Relaxed surfaces of LiAlMgMo3O12 (R-3)

Miller indices refer to the conventional cell with roughly a = 9.2 Å, c = 22.8 Å. A slab's termination, or an adsorbate's site, needn't be the most stable one. Unless it was free, the lattice is the bulk crystal's, which may come from another functional.

A (01-15) slab (6 Al, 6 Li, 6 Mg, 18 Mo and 72 O atoms), relaxed in r2SCAN with the first 51 atoms held:
108
Lattice="9.245 0 0 4.6225 15.1379 0 0 0 28.4311" pbc="T T F"
O 4.028 4.069 11.664
Al 9.245 8.772 11.69
O 5.508 13.595 11.907
O 1.492 2.748 11.994
O 10.092 10.408 12.129
O 10.97 14.994 12.057
Mo 3.266 2.595 12.238
Li 4.623 6.085 12.325
Mo 5.979 9.575 12.412
O 8.398 1.763 12.521
O 12.143 12.314 12.593
O 7.753 9.423 12.657
O 8.36 13.713 12.744
Al 9.245 3.398 12.961
O 5.217 8.101 12.987
O 9.958 5.122 13.242
Mo 7.295 0.586 13.315
O 9.89 8.129 13.35
O 5.462 10.962 13.317
Mg 4.623 12.812 13.58
O 3.057 6.618 13.781
O 3.778 2.369 13.915
O 7.687 3.832 13.933
Mo 10.561 6.597 14.007
Li 9.245 10.125 14.216
O 12.896 14.54 14.164
O 5.594 5.71 14.267
Mo 7.929 13.653 14.424
O 6.18 1.28 14.498
O 0.845 2.743 14.516
O 6.188 13.632 14.65
Mg 4.623 7.438 14.851
Mo 6.573 4.526 15.116
O 3.783 9.288 15.114
O 8.6 12.121 15.081
O 8.532 15.128 15.19
O 4.028 12.149 15.444
Al 4.623 1.714 15.47
O 10.13 6.538 15.687
O 6.347 7.937 15.838
O 10.737 10.828 15.774
O 5.47 3.35 15.91
Mo 3.266 10.676 16.019
Li 4.623 14.165 16.106
Mo 1.356 2.517 16.193
O 8.398 9.843 16.302
O 3.13 2.365 16.437
O 7.52 5.256 16.374
O 3.737 6.655 16.524
Al 9.245 11.478 16.742
O 0.595 1.043 16.767
O 8.398 8.429 7.408
O 8.782 11.181 7.924
Mg 9.228 6.835 7.972
O 11.1 6.81 8.334
O 6.144 10.149 8.257
Mo 7.911 9.824 8.429
O 3.74 9.054 8.742
O 8.087 5.637 8.928
Al 4.689 10.545 9.289
O 5.113 12.33 9.323
Mo 2.769 7.765 9.546
O 0.386 0.158 9.753
O 7.514 13.951 9.963
O 8.402 9.407 10.106
O 12.296 10.991 10.133
Mo 5.778 13.785 10.188
O 3.791 6.77 10.485
O 10.194 12.865 10.578
Mo 7.861 5.583 10.699
O 10.797 8.386 10.676
Li 9.442 1.718 10.797
O 5.476 9.831 10.754
O 6.219 5.661 11.146
Mg 9.117 14.472 11.061
O 3.859 1.238 11.296
O 8.569 4.064 11.343
Mo 11.164 11.629 11.329
O 8.625 7.037 11.371
O 5.305 1.033 17.118
Mo 7.341 8.609 17.075
O 10.039 3.875 17.179
Mg 9.317 5.703 17.212
O 9.871 13.165 17.18
O 12.28 14.574 17.347
Li 4.37 3.433 17.55
O 3.768 10.422 17.7
Mo 10.634 14.667 17.767
O 8.344 7.39 17.922
O 7.753 11.792 17.875
O 5.487 13.408 18.006
Mo 3.406 6.507 18.225
O 6.212 9.247 18.265
O 10.139 10.737 18.351
O 10.872 6.437 18.494
O 4.108 4.988 18.693
Mo 6.504 12.433 18.957
O 4.12 7.925 19.106
Al 4.573 9.717 19.114
Li 9.591 7.525 19.365
O 10.415 14.647 19.551
O 5.539 11.126 19.761
Mo 10.606 10.407 20.019
O 3.113 10.112 20.199
O 7.384 13.406 20.181
Mg 9.268 13.428 20.437
O 9.769 8.965 20.502
O 10.074 11.793 21.006
